Relaxed structures: Cmcm Pd3S(110) on Fm-3m TiC(100)

2 cells of Pd3S(110) on 6 of TiC(100), with [001] along [011]; the film is strained by +0.7% and −2.9% in the plane and +1.1% along its normal. The learned potential PET-MAD placed the film on the substrate, for up to three pairs of terminations. DFT then relaxed up to 6 Å on each side of the interface, with the rest of the substrate held and the rest of the film rigid, and the same atoms of each slab alone.

The interface (36 C, 36 Pd, 12 S and 36 Ti atoms), relaxed in r2SCAN+rVV10:
120
Lattice="6.1178 0 0 0 9.1767 0 0 0 38.4" pbc="T T F"
C 3.058 0 6.673
C 6.117 0 6.673
C 3.058 3.059 6.673
C 6.117 3.059 6.673
C 3.058 6.118 6.673
C 6.117 6.118 6.673
Ti 1.528 1.53 6.774
Ti 4.587 1.53 6.774
Ti 1.528 4.589 6.774
Ti 4.587 4.589 6.774
Ti 1.528 7.648 6.774
Ti 4.587 7.648 6.774
C 1.528 1.529 8.847
C 4.587 1.529 8.847
C 1.528 4.588 8.847
C 4.587 4.588 8.847
C 1.528 7.647 8.847
C 4.587 7.647 8.847
Ti 3.058 0.002 8.863
Ti 6.117 0.002 8.863
Ti 3.058 3.061 8.863
Ti 6.117 3.061 8.863
Ti 3.058 6.12 8.863
Ti 6.117 6.12 8.863
C 0 -0.001 11
C 3.059 -0.001 11
Ti 1.528 1.532 11.008
Ti 4.587 1.532 11.008
C 0 3.058 11
C 3.059 3.058 11
Ti 1.528 4.591 11.008
Ti 4.587 4.591 11.008
C 0 6.117 11
C 3.059 6.117 11
Ti 1.528 7.65 11.008
Ti 4.587 7.65 11.008
C 1.529 1.528 13.171
C 4.588 1.525 13.175
Ti -0.001 3.06 13.157
Ti 3.059 3.06 13.157
C 1.529 4.589 13.159
C 4.588 4.592 13.165
Ti 3.061 6.126 13.169
Ti 6.115 6.126 13.169
C 1.529 7.651 13.181
C 4.588 7.652 13.17
Ti 3.06 9.174 13.171
Ti 6.115 9.174 13.171
Ti 1.529 1.528 15.306
Ti 4.588 1.531 15.307
C 3.061 3.054 15.305
C 6.116 3.054 15.305
Ti 1.529 4.595 15.284
Ti 4.588 4.589 15.305
C 3.06 6.122 15.331
C 6.117 6.123 15.331
Ti 1.529 7.652 15.337
Ti 4.588 7.654 15.342
C 0.007 0.007 15.357
C 3.051 0.007 15.357
Ti 0.015 3.066 17.383
Ti 3.046 3.067 17.38
C 1.529 4.578 17.399
Ti 0.004 6.09 17.427
Ti 3.054 6.09 17.427
C 4.587 7.644 17.444
Ti 3.064 0.026 17.474
Ti 6.111 0.027 17.473
C 4.589 1.537 17.528
C 1.529 1.565 17.521
C 4.588 4.587 17.464
C 1.529 7.634 17.518
Pd 4.589 3.91 19.412
Pd 4.595 7.863 19.424
Pd 1.549 2.259 19.613
Pd 1.529 7.05 19.577
S 1.534 4.732 20.343
S 1.553 0.113 20.448
Pd 4.569 1.349 20.86
Pd 4.633 5.887 21.186
Pd 0.022 3.592 21.663
Pd 3.057 3.627 21.674
Pd 3.084 8.203 21.732
Pd 6.112 8.241 21.729
Pd 1.519 5.973 22.31
Pd 1.562 1.401 22.356
S 4.595 2.571 22.992
S 4.607 7.18 23.105
Pd 4.593 0.379 23.686
Pd 4.606 4.886 23.733
Pd 1.535 3.724 24.061
Pd 1.539 8.303 24.079
S 1.54 1.465 24.71
S 1.54 6.048 24.695
Pd 4.596 2.702 25.393
Pd 4.596 7.291 25.393
Pd 0.011 0.426 26.058
Pd 3.068 0.424 26.058
Pd 0.011 5.014 26.058
Pd 3.068 5.012 26.058
Pd 1.536 2.741 26.75
Pd 1.536 7.33 26.75
S 4.599 3.999 27.444
S 4.599 8.587 27.444
Pd 4.591 1.764 28.035
Pd 4.591 6.352 28.035
Pd 1.547 0.507 28.389
Pd 1.547 5.095 28.389
S 1.542 2.844 29.097
S 1.542 7.432 29.097
Pd 4.595 4.131 29.797
Pd 4.595 8.719 29.797
Pd 3.094 1.894 30.446
Pd 6.096 1.894 30.434
Pd 3.094 6.482 30.446
Pd 6.096 6.482 30.434
Pd 1.527 4.219 30.962
Pd 1.527 8.807 30.962
S 4.602 0.713 31.745
S 4.602 5.302 31.745

The strained slab of Cmcm Pd3S(110) alone (36 Pd and 12 S atoms), relaxed in r2SCAN+rVV10:
48
Lattice="6.1178 0 0 0 9.1767 0 0 0 25.6" pbc="T T F"
Pd 5.123 3.731 6.776
Pd 5.123 8.312 6.777
S 1.304 4.005 6.995
S 1.304 8.595 6.997
Pd 1.353 1.686 7.092
Pd 1.356 6.274 7.087
Pd 4.695 1.379 8.261
Pd 4.708 5.97 8.263
Pd 3.015 3.64 8.643
Pd 3.013 8.22 8.641
Pd 0.216 3.634 9.101
Pd 0.216 8.232 9.104
Pd 1.774 1.344 9.694
Pd 1.756 5.932 9.693
S 4.553 2.748 10.183
S 4.553 7.336 10.182
Pd 4.5 0.419 10.846
Pd 4.5 5.008 10.845
Pd 1.669 3.716 11.302
Pd 1.674 8.305 11.302
S 1.54 1.521 11.931
S 1.54 6.109 11.931
Pd 4.6 2.747 12.579
Pd 4.6 7.336 12.579
Pd 0.014 0.471 13.243
Pd 3.072 0.469 13.243
Pd 0.014 5.059 13.243
Pd 3.072 5.057 13.243
Pd 1.539 2.787 13.936
Pd 1.539 7.375 13.936
S 4.602 4.044 14.63
S 4.602 8.632 14.63
Pd 4.595 1.809 15.22
Pd 4.595 6.397 15.22
Pd 1.55 0.552 15.575
Pd 1.55 5.141 15.575
S 1.546 2.889 16.283
S 1.546 7.477 16.283
Pd 4.598 4.176 16.983
Pd 4.598 8.764 16.983
Pd 3.097 1.939 17.632
Pd 6.099 1.939 17.619
Pd 3.097 6.527 17.632
Pd 6.099 6.527 17.619
Pd 1.53 4.264 18.148
Pd 1.53 8.853 18.148
S 4.606 0.758 18.931
S 4.606 5.347 18.931

The interface (36 C, 36 Pd, 12 S and 36 Ti atoms), relaxed in r2SCAN+rVV10:
120
Lattice="6.1178 0 0 0 9.1767 0 0 0 38.4" pbc="T T F"
C 3.058 0 6.782
C 6.117 0 6.782
C 3.058 3.059 6.782
C 6.117 3.059 6.782
C 3.058 6.118 6.782
C 6.117 6.118 6.782
Ti 1.528 1.53 6.883
Ti 4.587 1.53 6.883
Ti 1.528 4.589 6.883
Ti 4.587 4.589 6.883
Ti 1.528 7.648 6.883
Ti 4.587 7.648 6.883
Ti 3.058 0.002 8.972
Ti 6.117 0.002 8.972
C 1.528 1.529 8.956
C 4.587 1.529 8.956
Ti 3.058 3.061 8.972
Ti 6.117 3.061 8.972
C 1.528 4.588 8.956
C 4.587 4.588 8.956
Ti 3.058 6.12 8.972
Ti 6.117 6.12 8.972
C 1.528 7.647 8.956
C 4.587 7.647 8.956
C 0 -0.001 11.109
C 3.059 -0.001 11.109
Ti 1.528 1.532 11.117
Ti 4.587 1.532 11.117
C 0 3.058 11.109
C 3.059 3.058 11.109
Ti 1.528 4.591 11.117
Ti 4.587 4.591 11.117
C 0 6.117 11.109
C 3.059 6.117 11.109
Ti 1.528 7.65 11.117
Ti 4.587 7.65 11.117
Ti 0.003 0 13.267
C 1.53 1.532 13.272
C 4.59 1.53 13.271
Ti 0.004 3.063 13.269
Ti 3.058 3.064 13.271
C 1.53 4.594 13.277
C 4.589 4.593 13.28
Ti 0.003 6.118 13.276
Ti 3.059 6.119 13.273
C 1.532 7.648 13.286
C 4.588 7.648 13.282
Ti 3.059 9.174 13.267
Ti 1.538 1.536 15.408
Ti 4.587 1.54 15.388
C 3.062 3.06 15.435
C 6.115 3.063 15.43
Ti 1.535 4.588 15.428
Ti 4.588 4.583 15.42
Ti 4.598 7.644 15.413
Ti 1.53 7.655 15.421
C 0.003 9.175 15.426
C 3.066 9.175 15.439
C 0.004 6.128 15.452
C 3.063 6.126 15.467
Ti 3.118 0.02 17.508
Ti 6.081 0.051 17.492
C 1.511 1.55 17.526
Ti 6.104 3.041 17.518
C 1.531 4.602 17.535
Ti 6.113 6.102 17.541
C 4.6 1.527 17.567
Ti 3.066 3.038 17.569
C 4.598 4.592 17.561
Ti 3.09 6.108 17.553
C 1.559 7.64 17.643
C 4.582 7.673 17.634
S 1.323 7.951 19.385
Pd 1.428 4.47 19.54
Pd 1.615 1.125 19.552
Pd 4.636 4.532 19.602
Pd 5.093 7.66 19.715
S 3.087 2.831 20.329
Pd 2.734 6.822 20.868
Pd 0.079 2.702 21.159
Pd 3.511 0.734 21.342
Pd 0.071 5.852 21.466
Pd 0.862 8.843 21.826
Pd 2.265 4.131 22.079
S 4.211 5.72 22.5
S 5.299 1.139 22.649
Pd 4.592 7.945 22.997
Pd 4.647 3.405 23.215
Pd 1.845 1.888 23.444
Pd 1.627 6.69 23.51
S 1.646 8.947 24.206
S 1.573 4.462 24.258
Pd 4.666 1.055 24.877
Pd 4.666 5.644 24.877
Pd 0.081 3.367 25.542
Pd 3.138 3.365 25.541
Pd 0.081 7.955 25.542
Pd 3.138 7.954 25.541
Pd 1.616 1.082 26.206
Pd 1.616 5.671 26.206
S 4.67 2.37 26.904
S 4.67 6.959 26.904
Pd 4.667 0.147 27.514
Pd 4.667 4.736 27.514
Pd 1.61 3.399 27.901
Pd 1.61 7.987 27.901
S 1.622 1.111 28.561
S 1.622 5.699 28.561
Pd 4.684 2.488 29.146
Pd 4.684 7.077 29.146
Pd 0.069 0.184 29.945
Pd 0.069 4.772 29.945
Pd 3.164 0.184 29.954
Pd 3.164 4.772 29.954
Pd 1.601 2.48 30.49
Pd 1.601 7.068 30.49
S 4.678 4.2 31.619
S 4.678 8.788 31.619
Pd 4.714 1.942 31.701
Pd 4.714 6.531 31.701

The strained slab of Cmcm Pd3S(110) alone (36 Pd and 12 S atoms), relaxed in r2SCAN+rVV10:
48
Lattice="6.1178 0 0 0 9.1767 0 0 0 25.6" pbc="T T F"
Pd 1.479 0.379 6.625
Pd 1.847 4.967 6.625
S 1.643 2.721 6.817
S 1.684 7.31 6.817
Pd 4.508 4.264 7.893
Pd 4.939 8.853 7.893
Pd 3.134 1.896 8.384
Pd 0.193 6.482 8.384
Pd 0.139 2.116 8.464
Pd 3.189 6.704 8.464
Pd 1.787 4.288 9.189
Pd 1.542 8.876 9.189
S 4.716 1.031 9.77
S 4.729 5.619 9.77
Pd 4.679 3.336 10.475
Pd 4.767 7.923 10.475
Pd 1.696 2.044 10.812
Pd 1.631 6.632 10.812
S 1.661 4.411 11.445
S 1.665 8.999 11.445
Pd 4.72 1.078 12.137
Pd 4.72 5.666 12.137
Pd 0.134 3.39 12.802
Pd 3.192 3.388 12.802
Pd 0.134 7.978 12.802
Pd 3.192 7.976 12.802
Pd 1.67 1.105 13.466
Pd 1.67 5.693 13.466
S 4.724 2.393 14.164
S 4.724 6.981 14.164
Pd 4.721 0.17 14.774
Pd 4.721 4.758 14.774
Pd 1.664 3.421 15.161
Pd 1.664 8.009 15.161
S 1.676 1.133 15.821
S 1.676 5.722 15.821
Pd 4.738 2.511 16.406
Pd 4.738 7.099 16.406
Pd 0.122 0.206 17.205
Pd 3.218 0.206 17.214
Pd 0.122 4.795 17.205
Pd 3.218 4.795 17.214
Pd 1.655 2.502 17.75
Pd 1.655 7.09 17.75
S 4.731 4.223 18.88
S 4.731 8.811 18.88
Pd 4.768 1.965 18.961
Pd 4.768 6.553 18.961

The interface (36 C, 36 Pd, 12 S and 36 Ti atoms), relaxed in r2SCAN+rVV10:
120
Lattice="6.1178 0 0 0 9.1767 0 0 0 38.4" pbc="T T F"
C 3.058 0 6.879
C 6.117 0 6.879
C 3.058 3.059 6.879
C 6.117 3.059 6.879
C 3.058 6.118 6.879
C 6.117 6.118 6.879
Ti 1.528 1.53 6.98
Ti 4.587 1.53 6.98
Ti 1.528 4.589 6.98
Ti 4.587 4.589 6.98
Ti 1.528 7.648 6.98
Ti 4.587 7.648 6.98
Ti 3.058 0.002 9.069
Ti 6.117 0.002 9.069
C 1.528 1.529 9.053
C 4.587 1.529 9.053
Ti 3.058 3.061 9.069
Ti 6.117 3.061 9.069
C 1.528 4.588 9.053
C 4.587 4.588 9.053
Ti 3.058 6.12 9.069
Ti 6.117 6.12 9.069
C 1.528 7.647 9.053
C 4.587 7.647 9.053
C 0 -0.001 11.206
C 3.059 -0.001 11.206
Ti 1.528 1.532 11.213
Ti 4.587 1.532 11.213
C 0 3.058 11.206
C 3.059 3.058 11.206
Ti 1.528 4.591 11.213
Ti 4.587 4.591 11.213
C 0 6.117 11.206
C 3.059 6.117 11.206
Ti 1.528 7.65 11.213
Ti 4.587 7.65 11.213
C 1.529 1.523 13.359
C 4.588 1.528 13.374
Ti 0 3.064 13.36
Ti 3.059 3.064 13.36
C 1.529 4.587 13.397
C 4.588 4.591 13.381
Ti 3.06 6.113 13.371
Ti 6.117 6.113 13.371
C 1.529 7.64 13.377
C 4.588 7.636 13.39
Ti 0.005 9.169 13.358
Ti 3.053 9.169 13.358
Ti 1.53 1.533 15.481
Ti 4.588 1.519 15.461
C -0.001 3.054 15.53
C 3.06 3.053 15.53
Ti 1.53 4.563 15.52
Ti 4.589 4.583 15.534
Ti 1.53 7.624 15.519
Ti 4.589 7.654 15.506
C 3.067 9.168 15.522
C 6.11 9.168 15.522
C 0.003 6.11 15.589
C 3.057 6.111 15.588
Ti 0.015 0.044 17.582
Ti 3.045 0.045 17.584
C 1.53 1.487 17.606
Ti 3.095 3.002 17.613
Ti 6.083 3.002 17.614
C 4.589 4.58 17.694
Ti 3.113 6.117 17.682
Ti 6.066 6.117 17.682
C 1.53 7.641 17.653
C 4.589 1.511 17.756
C 4.589 7.673 17.806
C 1.531 4.563 17.864
S 1.533 3.681 19.432
S 1.536 7.819 19.384
Pd 4.592 9.022 19.721
Pd 4.601 4.548 19.764
Pd 6.102 2.248 20.487
Pd 3.094 2.255 20.48
Pd 3.109 6.768 20.602
Pd 6.084 6.776 20.609
Pd 1.55 0.062 21.23
Pd 1.54 4.695 21.395
S 4.594 1.289 21.904
S 4.595 5.856 22.056
Pd 4.588 3.619 22.53
Pd 4.587 8.248 22.544
Pd 1.542 2.418 22.933
Pd 1.539 7.06 22.963
S 1.537 0.201 23.584
S 1.536 4.812 23.677
Pd 4.587 1.424 24.257
Pd 4.582 6.019 24.321
Pd 3.057 3.754 24.963
Pd 6.117 3.756 24.963
Pd 3.057 8.342 24.963
Pd 6.117 8.345 24.963
Pd 1.535 1.471 25.627
Pd 1.535 6.06 25.627
S 4.598 2.744 26.338
S 4.598 7.332 26.338
Pd 4.73 0.526 26.924
Pd 4.73 5.115 26.924
Pd 1.422 3.783 27.361
Pd 1.422 8.371 27.361
S 1.509 1.481 28.018
S 1.509 6.07 28.018
Pd 4.881 2.879 28.569
Pd 4.881 7.468 28.569
Pd 3.263 0.562 29.138
Pd 3.263 5.15 29.138
Pd 0.024 0.589 29.578
Pd 0.024 5.177 29.578
Pd 1.723 2.827 29.942
Pd 1.723 7.416 29.942
Pd 4.376 2.521 31.145
Pd 4.376 7.11 31.145
S 4.436 0.206 31.207
S 4.436 4.794 31.207
Pd 2.141 0.413 31.55
Pd 2.141 5.001 31.55

The strained slab of Cmcm Pd3S(110) alone (36 Pd and 12 S atoms), relaxed in r2SCAN+rVV10:
48
Lattice="6.1178 0 0 0 9.1767 0 0 0 25.6" pbc="T T F"
S 1.371 3.475 6.694
S 1.714 8.064 6.693
Pd 4.948 4.538 7.438
Pd 4.282 9.126 7.432
Pd 3.064 6.71 7.949
Pd 0.031 2.118 7.958
Pd 3.014 2.419 7.967
Pd 0.08 7.013 7.98
Pd 1.661 0.06 8.631
Pd 1.444 4.65 8.632
S 4.533 1.305 9.294
S 4.67 5.893 9.295
Pd 4.629 3.626 10.004
Pd 4.555 8.212 10.002
Pd 1.52 2.394 10.338
Pd 1.587 6.982 10.341
S 1.542 0.144 10.986
S 1.551 4.731 10.985
Pd 4.58 1.381 11.643
Pd 4.618 5.971 11.642
Pd 0.012 3.709 12.335
Pd 3.07 3.707 12.335
Pd 0.012 8.297 12.335
Pd 3.07 8.295 12.335
Pd 1.548 1.424 12.999
Pd 1.548 6.012 12.999
S 4.611 2.696 13.711
S 4.611 7.285 13.711
Pd 4.743 0.479 14.296
Pd 4.743 5.067 14.296
Pd 1.435 3.735 14.733
Pd 1.435 8.323 14.733
S 1.521 1.434 15.391
S 1.521 6.022 15.391
Pd 4.893 2.832 15.941
Pd 4.893 7.42 15.941
Pd 3.275 0.514 16.511
Pd 3.275 5.103 16.511
Pd 0.036 0.541 16.951
Pd 0.036 5.13 16.951
Pd 1.735 2.78 17.315
Pd 1.735 7.368 17.315
Pd 4.389 2.474 18.517
Pd 4.389 7.062 18.517
S 4.448 0.158 18.579
S 4.448 4.747 18.579
Pd 2.153 0.365 18.923
Pd 2.153 4.954 18.923
